Relaxed surfaces of Bi2MgO6 (P42/mnm)

Miller indices refer to the conventional cell with roughly a = 4.9 Å, c = 9.8 Å. A slab's termination, or an adsorbate's site, needn't be the most stable one. Unless it was free, the lattice is the bulk crystal's, which may come from another functional.

A (205) slab (28 Bi, 14 Mg and 84 O atoms), relaxed in r2SCAN+rVV10:
126
Lattice="4.8226 0 0 0 31.0118 0 0 0 24.9584" pbc="T T F"
O 3.685 10.883 7.18
Bi 0.051 21.901 7.228
O 2.312 30.537 7.309
O 1.379 0.424 7.397
O 3.579 7.911 7.54
O 1.482 28.449 7.456
O 2.39 27.568 7.649
Bi 2.298 12.224 7.665
Bi 4.594 15.313 7.829
Mg 1.964 18.597 7.907
O 1.505 20.462 7.93
O 2.978 4.93 8.028
O 1.052 23.391 8.004
O 0.567 17.366 8.08
Mg 4.49 9.521 8.311
O 3.899 2.206 8.356
O 3.174 30.656 8.354
O 1.495 14.614 8.495
Bi 2.408 6.802 8.67
O 3.847 25.183 8.786
O 1.001 11.187 8.973
Bi 4.521 3.933 9.061
O 3.865 21.955 9.061
O 1.199 8.483 9.219
O 3.347 18.972 9.166
Mg 2.289 1.301 9.295
O 0.627 5.783 9.406
O 3.428 13.098 9.392
O 3.687 16.002 9.56
Bi 0.018 29.213 9.6
Mg 0.045 23.697 9.734
Bi 2.513 26.343 9.678
Bi 2.411 20.771 9.918
O 1.376 2.973 9.979
O 3.634 10.08 10.073
O 0.875 0.048 10.181
Bi 4.708 17.696 10.187
Mg 2.288 14.699 10.331
O 1.604 28.117 10.459
O 3.157 7.191 10.558
Bi 4.668 11.843 10.573
O 0.924 19.478 10.705
O 1.378 22.386 10.735
O 1.166 25.149 10.681
O 3.755 4.399 10.924
O 1.411 16.561 10.995
Bi 2.141 8.99 11.062
O 3.204 1.51 11.177
O 0.816 13.633 11.235
O 3.595 26.849 11.436
O 3.833 29.643 11.443
Mg 4.666 6.129 11.47
O 3.829 23.926 11.556
O 1.229 10.745 11.716
O 3.43 20.953 11.756
Bi 2.277 3.279 11.862
O 3.808 18.07 11.991
Bi 4.738 0.383 12.056
O 0.725 7.847 12.075
O 3.214 15.092 12.169
Mg 2.463 28.421 12.308
O 3.659 12.226 12.428
Bi 0.052 25.538 12.427
O 1.248 4.977 12.53
Bi 2.464 22.677 12.532
Mg 0.052 19.794 12.65
O 0.803 2.111 12.789
O 3.137 9.356 12.883
Bi 2.327 16.821 12.902
O 1.397 30.145 12.968
Bi 4.688 13.924 13.096
O 3.641 6.458 13.243
O 1.019 27.262 13.202
O 1.418 24.288 13.403
Mg 2.255 11.074 13.488
O 1.422 18.572 13.515
O 1.184 21.366 13.523
O 3.227 3.57 13.724
O 0.793 15.693 13.781
Bi 4.553 8.213 13.897
O 3.822 0.642 13.964
O 1.344 12.804 14.034
O 3.789 25.829 14.223
O 3.578 23.066 14.277
O 3.335 28.737 14.253
Bi 2.257 5.36 14.385
O 0.746 10.013 14.401
O 4.015 20.098 14.499
Mg 4.7 2.504 14.628
O 3.286 17.155 14.777
Bi 2.297 30.518 14.772
O 1.223 7.123 14.885
O 3.787 14.23 14.979
Bi 0 27.444 15.04
Mg 2.456 24.518 15.225
Bi 0.102 21.872 15.28
O 1.276 1.201 15.399
Bi 2.43 19.002 15.358
O 1.017 4.105 15.567
O 3.038 11.42 15.552
O 3.61 8.72 15.739
Mg 4.701 15.902 15.663
O 0.936 29.243 15.792
Bi 2.11 13.27 15.898
O 1.453 26.26 15.897
O 3.413 6.016 15.985
O 1.435 23.032 16.172
Bi 4.82 10.401 16.289
O 3.906 2.589 16.464
Mg 2.078 7.682 16.648
O 1.487 14.997 16.603
O 0.763 17.559 16.604
O 0.566 12.273 16.93
O 2.978 30.849 16.879
O 3.464 24.824 16.955
O 3.916 27.753 17.029
Bi 2.183 1.89 17.129
Mg 4.375 29.618 17.051
Bi 4.709 4.979 17.294
O 4.801 20.647 17.31
O 1.168 9.292 17.419
O 3.893 19.766 17.503
O 3.791 16.779 17.561
O 4.723 17.678 17.649
Bi 2.462 26.314 17.73
O 1.274 6.32 17.779

A (106) slab (28 Bi, 14 Mg and 84 O atoms), relaxed in r2SCAN+rVV10 with the first 48 atoms held:
126
Lattice="4.8226 0 0 0 30.5345 0 0 0 24.9568" pbc="T T F"
O 0.928 4.508 10.487
O 0.951 14.712 10.492
O 0.928 24.872 10.511
Bi 0 8.721 10.794
Bi 0 18.9 10.797
Mg 0 29.078 10.795
O 3.895 2.749 11.08
O 3.872 12.91 11.099
O 3.895 23.113 11.103
O 1.483 7.32 11.281
O 1.483 17.49 11.257
O 1.461 27.694 11.262
Bi 2.411 1.348 11.567
Mg 2.411 11.526 11.565
Bi 2.411 21.703 11.564
O 3.339 15.731 11.85
O 3.339 5.561 11.873
O 3.362 25.892 11.869
O 0.951 10.141 12.032
O 0.928 30.472 12.027
O 0.928 20.302 12.051
Bi 0 4.151 12.334
Bi 0 14.33 12.337
Mg 0 24.508 12.335
O 3.872 8.34 12.639
O 3.895 18.543 12.643
O 3.895 28.713 12.62
O 1.483 2.75 12.821
O 1.483 12.92 12.797
O 1.461 23.124 12.802
Mg 2.411 6.955 13.105
Bi 2.411 17.133 13.104
Bi 2.411 27.312 13.107
O 3.339 0.991 13.413
O 3.339 11.161 13.39
O 3.362 21.322 13.409
O 0.951 5.571 13.572
O 0.928 15.732 13.591
O 0.928 25.902 13.567
Bi 0 9.76 13.877
Mg 0 19.938 13.875
Bi 0 30.115 13.874
O 3.872 3.769 14.179
O 3.895 13.973 14.183
O 3.895 24.143 14.16
O 1.483 8.35 14.337
O 1.461 18.553 14.342
O 1.483 28.714 14.361
O 3.136 9.126 7.082
O 3.041 29.461 7.084
O 3.116 19.385 7.223
O 4.327 5.358 7.267
O 3.568 14.948 7.45
O 0.571 6.192 7.53
O 1.025 24.922 7.534
Bi 4.667 18.199 7.58
Bi 4.647 28.212 7.6
Mg 4.619 8.051 7.719
O 0.079 14.935 7.678
O 3.958 11.867 7.884
O 4.014 22.124 7.943
O 1.412 26.103 7.854
O 3.824 1.756 7.962
O 3.904 4.666 8.327
Bi 2.543 0.33 8.509
Bi 2.569 10.449 8.477
Mg 2.566 20.734 8.511
O 2.947 14.731 8.684
O 3.55 25.058 8.737
O 0.819 29.614 8.829
O 0.921 9.185 8.883
O 0.916 19.395 8.973
Bi 4.765 23.414 9.243
Mg 4.762 2.913 9.295
Bi 4.792 13.259 9.25
O 3.9 7.434 9.476
O 3.896 17.468 9.483
O 3.78 27.82 9.452
O 1.589 11.949 9.585
O 1.484 1.749 9.68
O 1.596 22.174 9.656
Bi 2.431 5.908 10.017
Mg 2.464 16.141 10.111
Bi 2.461 26.198 10.051
O 3.336 20.303 10.335
O 3.358 10.152 10.351
O 3.351 30.443 10.363
Mg 2.427 2.36 14.68
Bi 2.424 22.718 14.678
Bi 2.491 12.556 14.753
O 3.438 16.805 14.905
O 3.45 27.099 14.921
O 3.342 6.659 15.025
O 0.942 1 15.077
O 0.969 11.109 15.097
O 0.893 21.316 15.074
Bi 0.004 5.249 15.443
Mg 4.816 15.396 15.422
Bi 4.799 25.595 15.451
O 3.849 29.773 15.745
O 1.506 3.804 15.795
O 3.938 9.279 15.768
O 1.393 13.942 15.819
O 4.098 19.4 15.821
O 1.393 24.085 15.896
Bi 2.237 8.119 16.208
Bi 2.416 18.197 16.152
Mg 2.312 28.437 16.15
O 3.206 22.212 16.492
O 3.368 12.084 16.555
O 1.349 26.741 16.584
O 3.035 1.885 16.777
O 1.101 6.493 16.78
Mg 0.011 10.741 16.781
O 1.35 16.522 16.804
Bi 0.153 0.527 16.968
Bi 0.098 20.997 16.972
O 4.025 15.057 17.21
O 4.067 4.662 17.285
Mg 2.18 25.144 17.303
O 4.05 25.18 17.305
O 1.482 9.458 17.49
O 1.707 19.458 17.521
O 1.371 29.53 17.529
Bi 2.098 14.681 17.65
Bi 2.332 3.657 17.675

A (106) slab (28 Bi, 14 Mg and 84 O atoms), relaxed in r2SCAN+rVV10 with the first 48 atoms held:
126
Lattice="4.8226 0 0 0 30.5345 0 0 0 24.9568" pbc="T T F"
O 0.928 4.508 10.487
O 0.951 14.712 10.492
O 0.928 24.872 10.511
Bi 0 8.721 10.794
Bi 0 18.9 10.797
Mg 0 29.078 10.795
O 3.895 2.749 11.08
O 3.872 12.91 11.099
O 3.895 23.113 11.103
O 1.483 7.32 11.281
O 1.483 17.49 11.257
O 1.461 27.694 11.262
Bi 2.411 1.348 11.567
Mg 2.411 11.526 11.565
Bi 2.411 21.703 11.564
O 3.339 15.731 11.85
O 3.339 5.561 11.873
O 3.362 25.892 11.869
O 0.951 10.141 12.032
O 0.928 30.472 12.027
O 0.928 20.302 12.051
Bi 0 4.151 12.334
Bi 0 14.33 12.337
Mg 0 24.508 12.335
O 3.872 8.34 12.639
O 3.895 18.543 12.643
O 3.895 28.713 12.62
O 1.483 2.75 12.821
O 1.483 12.92 12.797
O 1.461 23.124 12.802
Mg 2.411 6.955 13.105
Bi 2.411 17.133 13.104
Bi 2.411 27.312 13.107
O 3.339 0.991 13.413
O 3.339 11.161 13.39
O 3.362 21.322 13.409
O 0.951 5.571 13.572
O 0.928 15.732 13.591
O 0.928 25.902 13.567
Bi 0 9.76 13.877
Mg 0 19.938 13.875
Bi 0 30.115 13.874
O 3.872 3.769 14.179
O 3.895 13.973 14.183
O 3.895 24.143 14.16
O 1.483 8.35 14.337
O 1.461 18.553 14.342
O 1.483 28.714 14.361
O 3.145 9.129 7.081
O 3.014 29.501 7.082
O 4.246 5.412 7.224
O 3.121 19.387 7.224
O 0.542 6.179 7.462
O 3.575 14.957 7.454
Bi 4.669 18.196 7.581
O 0.973 25.061 7.556
Bi 4.648 28.263 7.573
Mg 4.632 8.055 7.712
O 0.088 14.935 7.684
O 3.962 11.87 7.883
O 4.037 22.12 7.945
O 1.41 26.219 7.915
O 3.829 1.78 7.973
O 3.873 4.65 8.248
Bi 2.535 0.36 8.509
Bi 2.574 10.45 8.476
Mg 2.572 20.737 8.511
O 2.954 14.732 8.687
O 3.504 24.998 8.744
O 0.807 29.639 8.832
O 0.925 9.195 8.88
O 0.919 19.392 8.972
Mg 4.77 2.944 9.298
Bi 4.794 13.258 9.251
Bi 4.774 23.412 9.252
O 3.805 27.8 9.43
O 3.925 7.43 9.47
O 3.894 17.47 9.481
O 1.594 11.955 9.584
O 1.482 1.766 9.686
O 1.603 22.169 9.657
Bi 2.432 5.91 10.016
Bi 2.465 26.205 10.046
Mg 2.464 16.139 10.112
O 3.337 20.302 10.335
O 3.359 10.154 10.35
O 3.338 30.438 10.36
Mg 2.425 2.361 14.68
Bi 2.424 22.719 14.677
Bi 2.49 12.555 14.751
O 3.44 16.806 14.905
O 3.438 27.085 14.926
O 3.345 6.666 15.021
O 0.937 0.998 15.085
O 0.966 11.114 15.097
O 0.897 21.313 15.074
Bi 0.002 5.251 15.441
Mg 4.817 15.395 15.421
Bi 4.8 25.594 15.449
O 3.862 29.748 15.746
O 1.497 3.803 15.797
O 3.936 9.285 15.767
O 1.395 13.943 15.817
O 4.098 19.4 15.822
O 1.388 24.079 15.896
Bi 2.239 8.118 16.208
Bi 2.416 18.197 16.152
Mg 2.302 28.434 16.154
O 3.208 22.21 16.492
O 3.369 12.089 16.557
O 1.331 26.739 16.597
O 3.059 1.911 16.747
O 1.101 6.495 16.778
Mg 0.012 10.741 16.781
O 1.353 16.52 16.803
Bi 0.14 0.515 16.973
Bi 0.102 20.997 16.973
O 4.027 15.055 17.21
O 4.055 4.69 17.288
Mg 2.175 25.144 17.299
O 4.047 25.16 17.301
O 1.484 9.462 17.487
O 1.708 19.457 17.522
O 1.429 29.573 17.536
Bi 2.099 14.678 17.648
Bi 2.337 3.656 17.671
